Relaxed surfaces of TiAlAg2 (P4mm)

Miller indices refer to the conventional cell with roughly a = 2.9 Å, c = 16.4 Å. A slab's termination, or an adsorbate's site, needn't be the most stable one. Unless it was free, the lattice is the bulk crystal's, which may come from another functional.

A (001) slab (16 Ag, 8 Al and 8 Ti atoms), relaxed in r2SCAN with the first 16 atoms held:
32
Lattice="2.8669 0 0 0 11.4456 0 0 0 28.8" pbc="T T F"
Ag 1.433 1.431 6.111
Ag 1.433 4.292 6.108
Ag 1.433 7.153 6.111
Ag 1.433 10.015 6.108
Ag 0 2.864 8.172
Ag 0 5.72 8.172
Ag 0 8.586 8.172
Ag 0 11.443 8.172
Ag 1.433 1.431 10.285
Ag 1.433 4.292 10.304
Ag 1.433 7.153 10.285
Ag 1.433 10.015 10.304
Ti 0 0.023 12.396
Ti 0 2.838 12.396
Ti 0 5.746 12.396
Ti 0 8.561 12.396
Al 1.433 1.431 14.341
Al 1.433 4.292 14.329
Al 1.433 7.153 14.341
Al 1.433 10.015 14.329
Ti 0 0.001 16.327
Ti 0 2.861 16.327
Ti 0 5.724 16.327
Ti 0 8.583 16.327
Al 1.433 1.431 18.261
Al 1.433 4.292 18.261
Al 1.433 7.153 18.261
Al 1.433 10.015 18.261
Ag 0 0 20.116
Ag 0 2.862 20.116
Ag 0 5.722 20.116
Ag 0 8.585 20.116

A (001) slab with O added as an adsorbate (48 Ag, 24 Al, 1 O and 24 Ti atoms, net moment 0.1 μB), relaxed in r2SCAN with the first 48 atoms held:
97
Lattice="8.6006 0 0 0 11.4456 0 0 0 28.8" pbc="T T F"
Ag 1.433 1.431 6.111
Ag 4.3 1.431 6.111
Ag 7.167 1.431 6.111
Ag 1.433 4.292 6.108
Ag 4.3 4.292 6.108
Ag 7.167 4.292 6.108
Ag 1.433 7.153 6.111
Ag 4.3 7.153 6.111
Ag 7.167 7.153 6.111
Ag 1.433 10.015 6.108
Ag 4.3 10.015 6.108
Ag 7.167 10.015 6.108
Ag 0 2.864 8.172
Ag 2.867 2.864 8.172
Ag 5.734 2.864 8.172
Ag 0 5.72 8.172
Ag 2.867 5.72 8.172
Ag 5.734 5.72 8.172
Ag 0 8.586 8.172
Ag 2.867 8.586 8.172
Ag 5.734 8.586 8.172
Ag 0 11.443 8.172
Ag 2.867 11.443 8.172
Ag 5.734 11.443 8.172
Ag 1.433 1.431 10.285
Ag 4.3 1.431 10.285
Ag 7.167 1.431 10.285
Ag 1.433 4.292 10.304
Ag 4.3 4.292 10.304
Ag 7.167 4.292 10.304
Ag 1.433 7.153 10.285
Ag 4.3 7.153 10.285
Ag 7.167 7.153 10.285
Ag 1.433 10.015 10.304
Ag 4.3 10.015 10.304
Ag 7.167 10.015 10.304
Ti 0 0.023 12.396
Ti 2.867 0.023 12.396
Ti 5.734 0.023 12.396
Ti 0 2.838 12.396
Ti 2.867 2.838 12.396
Ti 5.734 2.838 12.396
Ti 0 5.746 12.396
Ti 2.867 5.746 12.396
Ti 5.734 5.746 12.396
Ti 0 8.561 12.396
Ti 2.867 8.561 12.396
Ti 5.734 8.561 12.396
Al 1.435 1.431 14.331
Al 4.299 1.431 14.331
Al 7.167 1.431 14.327
Al 1.431 4.296 14.32
Al 4.303 4.296 14.32
Al 7.167 4.297 14.321
Al 1.428 7.153 14.336
Al 4.306 7.153 14.336
Al 7.167 7.153 14.338
Al 1.431 10.011 14.32
Al 4.303 10.011 14.32
Al 7.167 10.01 14.321
Ti 0.003 0 16.303
Ti 5.73 0 16.303
Ti 0.003 2.861 16.303
Ti 2.867 2.865 16.318
Ti 5.73 2.861 16.303
Ti 2.867 5.719 16.307
Ti 5.742 5.729 16.341
Ti 8.592 5.729 16.341
Ti 2.867 8.588 16.307
Ti 5.742 8.578 16.341
Ti 8.592 8.578 16.341
Ti 2.867 11.442 16.318
Al 1.428 1.431 18.237
Al 4.306 1.431 18.237
Al 7.167 1.431 18.219
Al 1.43 4.29 18.243
Al 4.304 4.29 18.243
Al 7.167 4.251 18.228
Al 1.46 7.153 18.231
Al 4.274 7.153 18.231
Al 1.43 10.017 18.243
Al 4.304 10.017 18.243
Al 7.167 10.056 18.228
Al 7.167 7.153 18.295
Ag 2.867 0.007 20.108
Ag 5.738 0.059 20.117
Ag 8.596 0.059 20.117
Ag 5.738 2.803 20.117
Ag 8.596 2.803 20.117
Ag 2.867 2.854 20.108
Ag 2.867 5.736 20.107
O 7.167 7.153 20.098
Ag 2.867 8.571 20.107
Ag 0.148 5.519 20.195
Ag 5.585 5.519 20.195
Ag 0.148 8.788 20.195
Ag 5.585 8.788 20.195
